Relaxed crystal structures

Ca2Al2O5 (Pmna), relaxed in r2SCAN:
{"group": "Pmna", "cell": {"a": 7.211, "b": 5.317, "c": 5.319}, "sites": [["Ca", "4g", 0.25, 0.7361, 0.25], ["Al", "4h", 0, 0.2625, 0.2826], ["O", "2c", 0, 0.5, 0.5], ["O", "2d", 0, 0.5, 0], ["O", "2b", 0, 0, 0.5], ["O", "4g", 0.25, 0.21, 0.25]]}
